Relaxed structures: P42/mnm MgF2(100) on P4/nmm BaHfN2(001)

6 cells of MgF2(100) on 5 of BaHfN2(001), with [010] along [120]; the film is strained by +1.5% and +0.5% in the plane and −0.9% along its normal. The learned potential PET-MAD placed the film on the substrate, for up to three pairs of terminations. DFT then relaxed up to 6 Å on each side of the interface, with the rest of the substrate held and the rest of the film rigid, and the same atoms of each slab alone.

The interface (30 Ba, 96 F, 30 Hf, 48 Mg and 60 N atoms), relaxed in r2SCAN+rVV10:
264
Lattice="4.1228 8.2456 0 -8.2456 4.1228 0 0 0 57.6" pbc="T T F"
Ba 0.004 2.057 7.025
Ba -4.119 6.18 7.025
Ba 0.004 6.18 7.025
Ba -4.119 10.303 7.025
Ba 0.004 10.303 7.025
N -6.191 4.116 7.373
N -2.068 4.116 7.373
N 2.055 4.116 7.373
N -2.068 8.239 7.373
N 2.055 8.239 7.373
Hf -6.185 4.12 9.337
Hf -2.062 4.12 9.337
Hf 2.061 4.12 9.337
Hf -2.062 8.243 9.337
Hf 2.061 8.243 9.337
N -2.06 2.059 10.06
N -4.123 4.122 10.058
N 0 4.122 10.058
N -6.183 6.182 10.06
N -2.06 6.182 10.06
N 2.063 6.182 10.06
N -4.123 8.244 10.058
N 0 8.244 10.058
N 4.123 8.244 10.058
N -2.06 10.305 10.06
Hf -4.122 2.061 10.769
Hf 0.001 2.061 10.769
Hf -4.122 6.184 10.769
Hf 0.001 6.184 10.769
Hf -4.122 10.306 10.769
N -4.123 2.061 12.748
N 0 2.061 12.748
N -4.123 6.184 12.748
N 0 6.184 12.748
N -4.123 10.307 12.748
Ba -6.184 4.123 12.966
Ba -2.061 4.123 12.966
Ba 2.061 4.123 12.966
Ba -2.061 8.246 12.966
Ba 2.061 8.246 12.966
Ba -4.123 2.061 15.497
Ba 0 2.061 15.497
Ba -4.123 6.184 15.497
Ba 0 6.184 15.497
Ba -4.123 10.307 15.497
N -6.184 4.123 15.715
N -2.061 4.123 15.715
N 2.061 4.123 15.715
N -2.061 8.246 15.715
N 2.061 8.246 15.715
Hf -6.184 4.123 17.695
Hf -2.061 4.123 17.695
Hf 2.061 4.123 17.695
Hf -2.061 8.246 17.695
Hf 2.061 8.246 17.695
N 0 0 18.409
N -2.061 2.061 18.409
N -4.123 4.123 18.409
N 0 4.123 18.409
N -6.184 6.184 18.409
N -2.061 6.184 18.409
N 2.061 6.184 18.409
N -4.123 8.246 18.409
N 0 8.246 18.409
N -2.061 10.307 18.409
Hf -4.123 2.061 19.124
Hf 0 2.061 19.124
Hf -4.123 6.184 19.124
Hf 0 6.184 19.124
Hf -4.123 10.307 19.124
N -4.123 2.061 21.104
N 0 2.061 21.104
N -4.123 6.184 21.104
N 0 6.184 21.104
N -4.123 10.307 21.104
Ba -6.184 4.123 21.321
Ba -2.061 4.123 21.321
Ba 2.061 4.123 21.321
Ba -2.061 8.246 21.321
Ba 2.061 8.246 21.321
Ba -4.123 2.061 23.853
Ba 0 2.061 23.853
Ba -4.123 6.184 23.853
Ba 0 6.184 23.853
Ba -4.123 10.307 23.853
N -6.184 4.123 24.071
N -2.061 4.123 24.071
N 2.061 4.123 24.071
N -2.061 8.246 24.071
N 2.061 8.246 24.071
Hf -6.193 4.119 26.048
Hf -2.052 4.126 26.05
Hf 2.056 4.118 26.048
Hf 2.064 8.247 26.049
Hf -2.062 8.245 26.051
N -2.055 2.064 26.749
N -4.123 4.117 26.723
N 2.058 6.181 26.75
N 0.003 4.127 26.796
N -6.198 6.18 26.767
N -2.051 6.186 26.782
N -4.127 8.239 26.763
N 4.118 8.244 26.781
N 0.003 8.25 26.756
N -2.065 10.305 26.776
Hf -4.112 2.067 27.477
Hf -0.012 2.061 27.506
Hf -4.13 6.161 27.466
Hf 0.017 6.203 27.5
Hf -4.135 10.3 27.487
N -4.119 2.086 29.44
N -4.138 6.13 29.423
N -0.052 2.092 29.477
N 0.023 6.224 29.473
N -4.105 10.244 29.45
Ba -6.17 8.185 29.696
Ba -2.135 8.245 29.722
Ba -6.172 4.006 29.751
Ba -1.99 4.223 29.774
Ba 2.048 8.336 29.835
F -3.227 7.34 32.346
F -5.568 2.935 32.449
F 0.005 0.077 32.523
F 2.062 4.203 32.477
F 1.389 9.603 32.499
F -0.885 5.382 32.655
Mg -3.882 2.664 33.339
Mg -1.063 1.381 33.428
Mg 0.899 5.443 33.376
Mg -4.499 8.304 33.428
Mg -6.613 4.116 33.523
Mg -1.786 6.853 33.492
F -2.033 2.988 34.236
F 0.072 7.121 34.212
F 0.753 1.629 34.301
F -4.748 4.334 34.294
F 2.776 5.747 34.268
F -2.716 8.446 34.416
F -5.11 7.051 34.827
F -0.341 9.795 34.837
F 0.381 4.315 34.884
F -2.405 5.699 34.909
F 2.455 8.454 34.885
F -3.067 11.165 34.914
Mg 1.339 2.805 35.748
Mg -1.434 4.148 35.725
Mg 3.37 6.903 35.749
Mg 0.649 8.289 35.717
Mg -4.18 5.525 35.755
Mg -2.107 9.651 35.795
F -0.463 2.644 36.627
F -3.212 4.013 36.64
F -5.963 5.4 36.633
F 1.584 6.77 36.625
F -1.12 8.14 36.647
F -3.909 9.531 36.663
F -0.809 5.391 37.147
F 1.255 9.525 37.14
F 1.951 4.027 37.151
F -3.56 6.774 37.155
F 4.003 8.143 37.156
F -1.487 10.899 37.161
Mg -1.083 1.408 38.045
Mg -3.832 2.782 38.045
Mg -6.58 4.156 38.045
Mg 0.978 5.531 38.045
Mg -1.77 6.905 38.045
Mg -4.519 8.279 38.045
F 0.698 1.531 38.938
F -2.05 2.905 38.938
F -4.799 4.279 38.938
F 2.759 5.654 38.938
F 0.011 7.028 38.938
F -2.738 8.402 38.938
F 0.355 4.279 39.423
F -2.394 5.653 39.423
F -5.143 7.028 39.423
F 2.416 8.402 39.423
F -0.333 9.776 39.423
F -3.081 11.15 39.423
Mg 1.322 2.782 40.316
Mg -1.426 4.156 40.316
Mg -4.175 5.531 40.316
Mg 3.383 6.905 40.316
Mg 0.635 8.279 40.316
Mg -2.114 9.653 40.316
F -0.459 2.659 41.209
F -3.207 4.033 41.209
F -5.956 5.407 41.209
F 1.602 6.781 41.209
F -1.146 8.156 41.209
F -3.895 9.53 41.209
F 1.945 4.033 41.695
F -0.803 5.407 41.695
F -3.552 6.782 41.695
F 4.007 8.156 41.695
F 1.258 9.53 41.695
F -1.49 10.904 41.695
Mg -1.083 1.408 42.589
Mg -3.832 2.782 42.589
Mg -6.58 4.156 42.589
Mg 0.978 5.531 42.589
Mg -1.77 6.905 42.589
Mg -4.519 8.279 42.589
F 0.698 1.531 43.482
F -2.05 2.905 43.482
F -4.799 4.279 43.482
F 2.759 5.654 43.482
F 0.011 7.028 43.482
F -2.738 8.402 43.482
F 0.355 4.279 43.967
F -2.394 5.653 43.967
F -5.143 7.028 43.967
F 2.416 8.402 43.967
F -0.333 9.776 43.967
F -3.081 11.15 43.967
Mg 1.322 2.782 44.86
Mg -1.426 4.156 44.86
Mg -4.175 5.531 44.86
Mg 3.383 6.905 44.86
Mg 0.635 8.279 44.86
Mg -2.114 9.653 44.86
F -0.462 2.65 45.754
F -3.21 4.024 45.754
F -5.959 5.398 45.754
F 1.599 6.772 45.754
F -1.149 8.146 45.754
F -3.898 9.521 45.754
F 1.94 4.017 46.265
F -0.808 5.392 46.265
F -3.557 6.766 46.265
F 4.002 8.14 46.265
F 1.253 9.514 46.265
F -1.495 10.889 46.265
Mg -1.082 1.408 47.149
Mg -3.831 2.782 47.149
Mg -6.579 4.156 47.149
Mg 0.979 5.531 47.149
Mg -1.769 6.905 47.149
Mg -4.518 8.279 47.149
F 0.715 1.563 48.025
F -2.034 2.938 48.025
F -4.783 4.312 48.025
F 2.776 5.686 48.025
F 0.027 7.06 48.025
F -2.721 8.435 48.025
F 0.399 4.369 48.621
F -2.35 5.743 48.621
F -5.098 7.117 48.621
F 2.46 8.492 48.621
F -0.289 9.866 48.621
F -3.037 11.24 48.621
Mg 1.296 2.726 49.47
Mg -1.453 4.1 49.47
Mg -4.202 5.474 49.47
Mg 3.357 6.849 49.47
Mg 0.608 8.223 49.47
Mg -2.14 9.597 49.47
F -0.342 2.887 50.441
F -3.09 4.261 50.441
F -5.839 5.636 50.441
F 1.72 7.01 50.441
F -1.029 8.384 50.441
F -3.777 9.758 50.441

The strained slab of P42/mnm MgF2(100) alone (96 F and 48 Mg atoms), relaxed in r2SCAN+rVV10:
144
Lattice="4.1228 8.2456 0 -8.2456 4.1228 0 0 0 32" pbc="T T F"
F -0.014 0.114 7.032
F -2.763 1.488 7.032
F -5.511 2.862 7.032
F 2.047 4.237 7.032
F -0.701 5.611 7.032
F -3.45 6.985 7.032
Mg -1.117 1.343 7.982
Mg -3.866 2.717 7.982
Mg -6.614 4.092 7.982
Mg 0.944 5.466 7.982
Mg -1.805 6.84 7.982
Mg -4.553 8.214 7.982
F 0.737 1.616 8.829
F -2.012 2.99 8.829
F -4.761 4.364 8.829
F 2.798 5.738 8.829
F 0.049 7.113 8.829
F -2.699 8.487 8.829
F 0.365 4.308 9.431
F -2.384 5.682 9.431
F -5.133 7.056 9.431
F 2.426 8.43 9.431
F -0.323 9.805 9.431
F -3.071 11.179 9.431
Mg 1.317 2.777 10.296
Mg -1.431 4.151 10.296
Mg -4.18 5.525 10.296
Mg 3.378 6.9 10.296
Mg 0.63 8.274 10.296
Mg -2.119 9.648 10.296
F -0.471 2.637 11.185
F -3.219 4.011 11.185
F -5.968 5.386 11.185
F 1.591 6.76 11.185
F -1.158 8.134 11.185
F -3.906 9.508 11.185
F 1.936 4.015 11.7
F -0.813 5.389 11.7
F -3.561 6.764 11.7
F 3.997 8.138 11.7
F 1.249 9.512 11.7
F -1.5 10.887 11.7
Mg -1.091 1.399 12.592
Mg -3.839 2.773 12.592
Mg -6.588 4.148 12.592
Mg 0.971 5.522 12.592
Mg -1.778 6.896 12.592
Mg -4.526 8.271 12.592
F 0.691 1.522 13.485
F -2.058 2.897 13.485
F -4.806 4.271 13.485
F 2.752 5.645 13.485
F 0.003 7.019 13.485
F -2.745 8.393 13.485
F 0.347 4.271 13.97
F -2.401 5.645 13.97
F -5.15 7.019 13.97
F 2.408 8.393 13.97
F -0.34 9.768 13.97
F -3.089 11.142 13.97
Mg 1.315 2.774 14.864
Mg -1.434 4.148 14.864
Mg -4.182 5.522 14.864
Mg 3.376 6.896 14.864
Mg 0.627 8.271 14.864
Mg -2.121 9.645 14.864
F -0.466 2.65 15.757
F -3.215 4.024 15.757
F -5.963 5.399 15.757
F 1.595 6.773 15.757
F -1.154 8.147 15.757
F -3.902 9.521 15.757
F 1.938 4.024 16.243
F -0.811 5.399 16.243
F -3.559 6.773 16.243
F 3.999 8.147 16.243
F 1.251 9.521 16.243
F -1.498 10.896 16.243
Mg -1.091 1.399 17.136
Mg -3.839 2.773 17.136
Mg -6.588 4.148 17.136
Mg 0.971 5.522 17.136
Mg -1.778 6.896 17.136
Mg -4.526 8.271 17.136
F 0.691 1.522 18.029
F -2.058 2.897 18.029
F -4.806 4.271 18.029
F 2.752 5.645 18.029
F 0.003 7.019 18.029
F -2.745 8.393 18.029
F 0.347 4.271 18.514
F -2.401 5.645 18.514
F -5.15 7.019 18.514
F 2.408 8.393 18.514
F -0.34 9.768 18.514
F -3.089 11.142 18.514
Mg 1.315 2.774 19.408
Mg -1.434 4.148 19.408
Mg -4.182 5.522 19.408
Mg 3.376 6.896 19.408
Mg 0.627 8.271 19.408
Mg -2.121 9.645 19.408
F -0.469 2.641 20.301
F -3.218 4.015 20.301
F -5.967 5.389 20.301
F 1.592 6.764 20.301
F -1.157 8.138 20.301
F -3.905 9.512 20.301
F 1.933 4.009 20.812
F -0.816 5.383 20.812
F -3.564 6.757 20.812
F 3.994 8.132 20.812
F 1.246 9.506 20.812
F -1.503 10.88 20.812
Mg -1.09 1.399 21.697
Mg -3.838 2.773 21.697
Mg -6.587 4.148 21.697
Mg 0.972 5.522 21.697
Mg -1.777 6.896 21.697
Mg -4.525 8.271 21.697
F 0.707 1.555 22.573
F -2.041 2.929 22.573
F -4.79 4.303 22.573
F 2.768 5.677 22.573
F 0.02 7.052 22.573
F -2.729 8.426 22.573
F 0.391 4.36 23.169
F -2.357 5.734 23.169
F -5.106 7.109 23.169
F 2.452 8.483 23.169
F -0.296 9.857 23.169
F -3.045 11.232 23.169
Mg 1.288 2.717 24.017
Mg -1.46 4.092 24.017
Mg -4.209 5.466 24.017
Mg 3.349 6.84 24.017
Mg 0.601 8.214 24.017
Mg -2.148 9.589 24.017
F -0.349 2.878 24.989
F -3.098 4.253 24.989
F -5.846 5.627 24.989
F 1.712 7.001 24.989
F -1.036 8.375 24.989
F -3.785 9.75 24.989
